Relaxed structures: NaAgF2

Films of NaAgF2 with (100) faces were cut to different thicknesses. Each has the bulk's composition, and bare surfaces. Indices refer to the conventional cell of the ordered crystal (C2/m). The in-plane lattice was held at the bulk's, and all atoms relaxed.

NaAgF2 (C2/m), relaxed in r2SCAN:
{"group": "C2/m", "cell": {"a": 5.613, "b": 3.241, "c": 6.83, "beta": 105.68}, "sites": [["Ag", "2d", 0, 0.5, 0.5], ["F", "4i", 0.1047, 0.5, 0.8115], ["Na", "2a", 0, 0, 0]]}

NaAgF2 (C2/m), relaxed in r2SCAN+D4:
{"group": "C2/m", "cell": {"a": 5.574, "b": 3.219, "c": 6.818, "beta": 105.37}, "sites": [["Ag", "2d", 0, 0.5, 0.5], ["F", "4i", 0.1055, 0.5, 0.8113], ["Na", "2a", 0, 0, 0]]}

The (100) surface of NaAgF2 (C2/m), 5.4 Å film, relaxed in HSE06:
8
Lattice="6.8263 0 0 0 3.369 0 0 0 16.8919" pbc="T T F"
F 6.063 0 6.625
Ag 4.088 0 7.13
Na 0.571 1.684 7.138
F 2.059 0 7.48
F 0.175 1.684 9.412
Na 1.663 0 9.754
Ag 4.972 1.684 9.762
F 2.997 1.684 10.267

The (100) surface of NaAgF2 (C2/m), 5.4 Å film, relaxed in PBEsol:
8
Lattice="6.8109 0 0 0 3.2593 0 0 0 16.8919" pbc="T T F"
F 6.046 0 6.614
Na 0.599 1.63 7.118
Ag 4.131 0 7.281
F 2.095 0 7.531
F 0.134 1.63 9.361
Ag 4.909 1.63 9.611
Na 1.63 0 9.774
F 2.994 1.63 10.278

The (100) surface of NaAgF2 (C2/m), 5.4 Å film, relaxed in r2SCAN:
8
Lattice="6.8374 0 0 0 3.241 0 0 0 16.8919" pbc="T T F"
F 6.067 0 6.648
Na 0.597 1.621 7.133
Ag 4.122 0 7.261
F 2.077 0 7.526
F 0.161 1.621 9.365
Ag 4.954 1.621 9.631
Na 1.64 0 9.759
F 3.008 1.621 10.244

The (100) surface of NaAgF2 (C2/m), 8.2 Å film, relaxed in HSE06:
12
Lattice="6.8263 0 0 0 3.369 0 0 0 19.6156" pbc="T T F"
F 5.994 0 6.576
Ag 4.027 0 7.112
Na 0.515 1.684 7.094
F 2.006 0 7.498
F 0.064 1.684 9.313
Na 1.489 0 9.808
Ag 4.903 1.684 9.808
F 2.915 1.684 10.303
F 0.972 0 12.118
Ag 5.778 0 12.504
Na 2.464 1.684 12.522
F 3.811 0 13.04

The (100) surface of NaAgF2 (C2/m), 8.2 Å film, relaxed in PBEsol:
12
Lattice="6.8109 0 0 0 3.2593 0 0 0 19.6156" pbc="T T F"
F 6.029 0 6.639
Na 0.599 1.63 7.106
Ag 4.136 0 7.369
F 2.096 0 7.59
F 0.053 1.63 9.291
Na 1.486 0 9.808
Ag 4.891 1.63 9.808
F 2.919 1.63 10.324
F 0.876 0 12.026
Ag 5.647 0 12.247
Na 2.374 1.63 12.51
F 3.754 0 12.976

The (100) surface of NaAgF2 (C2/m), 8.2 Å film, relaxed in r2SCAN:
12
Lattice="6.8374 0 0 0 3.241 0 0 0 19.6156" pbc="T T F"
F 6.035 0 6.668
Na 0.578 1.621 7.13
Ag 4.109 0 7.341
F 2.061 0 7.59
F 0.062 1.621 9.312
Na 1.492 0 9.808
Ag 4.911 1.621 9.808
F 2.922 1.621 10.304
F 0.923 0 12.025
Ag 5.712 0 12.274
Na 2.406 1.621 12.486
F 3.787 0 12.947

The (100) surface of NaAgF2 (C2/m), 10.9 Å film, relaxed in HSE06:
16
Lattice="6.8263 0 0 0 3.369 0 0 0 22.3394" pbc="T T F"
F 5.953 0 6.526
Ag 3.989 0 7.073
Na 0.47 1.684 7.057
F 1.969 0 7.473
F 6.824 1.684 9.267
Na 1.44 0 9.773
Ag 4.844 1.684 9.793
F 2.867 1.684 10.328
F 0.856 0 12.011
Ag 5.706 0 12.546
Na 2.284 1.684 12.566
F 3.726 0 13.073
F 1.754 1.684 14.867
Na 3.254 0 15.283
Ag 6.561 1.684 15.266
F 4.597 1.684 15.813

The (100) surface of NaAgF2 (C2/m), 10.9 Å film, relaxed in PBEsol:
16
Lattice="6.8109 0 0 0 3.2593 0 0 0 22.3394" pbc="T T F"
F 6.035 0 6.649
Na 0.601 1.63 7.116
Ag 4.146 0 7.391
F 2.103 0 7.607
F 0.036 1.63 9.299
Na 1.482 0 9.804
Ag 4.888 1.63 9.853
F 2.919 1.63 10.376
F 0.796 0 11.963
Ag 5.638 0 12.486
Na 2.233 1.63 12.535
F 3.679 0 13.04
F 1.613 1.63 14.732
Ag 6.38 1.63 14.948
Na 3.114 0 15.223
F 4.491 1.63 15.691

The (100) surface of NaAgF2 (C2/m), 10.9 Å film, relaxed in r2SCAN:
16
Lattice="6.8374 0 0 0 3.241 0 0 0 22.3394" pbc="T T F"
F 6.043 0 6.675
Na 0.584 1.621 7.142
Ag 4.123 0 7.366
F 2.072 0 7.614
F 0.038 1.621 9.316
Na 1.479 0 9.813
Ag 4.901 1.621 9.863
F 2.914 1.621 10.368
F 0.816 0 11.971
Ag 5.666 0 12.477
Na 2.25 1.621 12.527
F 3.692 0 13.023
F 1.658 1.621 14.725
Ag 6.444 1.621 14.974
Na 3.146 0 15.198
F 4.524 1.621 15.664

The (100) surface of NaAgF2 (C2/m), 13.6 Å film, relaxed in HSE06:
20
Lattice="6.8263 0 0 0 3.369 0 0 0 25.0631" pbc="T T F"
F 5.939 0 6.479
Ag 3.977 0 7.034
Na 0.456 1.684 7.014
F 1.957 0 7.439
F 6.793 1.684 9.217
Na 1.406 0 9.737
Ag 4.814 1.684 9.752
F 2.84 1.684 10.304
F 0.789 0 11.962
Ag 5.647 0 12.532
Na 2.234 1.684 12.532
F 3.679 0 13.101
F 1.628 1.684 14.759
Na 3.062 0 15.326
Ag 6.48 1.684 15.311
F 4.502 1.684 15.846
F 2.511 0 17.624
Ag 0.492 0 18.029
Na 4.013 1.684 18.049
F 5.355 0 18.584

The (100) surface of NaAgF2 (C2/m), 13.6 Å film, relaxed in PBEsol:
20
Lattice="6.8109 0 0 0 3.2593 0 0 0 25.0631" pbc="T T F"
F 5.999 0 6.653
Na 0.565 1.63 7.12
Ag 4.11 0 7.395
F 2.067 0 7.613
F 0.007 1.63 9.304
Na 1.449 0 9.811
Ag 4.859 1.63 9.853
F 2.891 1.63 10.38
F 0.778 0 11.976
Ag 5.634 0 12.532
Na 2.229 1.63 12.532
F 3.68 0 13.087
F 1.567 1.63 14.683
Ag 6.41 1.63 15.21
Na 3.009 0 15.252
F 4.451 1.63 15.759
F 2.392 0 17.451
Ag 0.348 0 17.668
Na 3.893 1.63 17.943
F 5.27 0 18.41

The (100) surface of NaAgF2 (C2/m), 13.6 Å film, relaxed in r2SCAN:
20
Lattice="6.8374 0 0 0 3.241 0 0 0 25.0631" pbc="T T F"
F 6.024 0 6.688
Na 0.564 1.621 7.155
Ag 4.104 0 7.382
F 2.054 0 7.63
F 0.021 1.621 9.328
Na 1.46 0 9.827
Ag 4.886 1.621 9.879
F 2.899 1.621 10.385
F 0.792 0 11.983
Ag 5.656 0 12.532
Na 2.238 1.621 12.532
F 3.684 0 13.08
F 1.577 1.621 14.678
Na 3.016 0 15.236
Ag 6.427 1.621 15.184
F 4.455 1.621 15.735
F 2.422 0 17.433
Ag 0.371 0 17.682
Na 3.911 1.621 17.909
F 5.289 0 18.375

The (100) surface of NaAgF2 (C2/m), 13.6 Å film, relaxed in r2SCAN+D4:
20
Lattice="6.8329 0 0 0 3.2183 0 0 0 25.0631" pbc="T T F"
F 5.999 0 6.713
Na 0.548 1.609 7.174
Ag 4.085 0 7.418
F 2.034 0 7.653
F 0.011 1.609 9.347
Na 1.449 0 9.84
Ag 4.876 1.609 9.904
F 2.888 1.609 10.394
F 0.791 0 11.99
Ag 5.653 0 12.532
Na 2.236 1.609 12.532
F 3.681 0 13.073
F 1.585 1.609 14.669
Na 3.024 0 15.223
Ag 6.43 1.609 15.159
F 4.462 1.609 15.716
F 2.439 0 17.41
Ag 0.388 0 17.645
Na 3.925 1.609 17.889
F 5.307 0 18.35
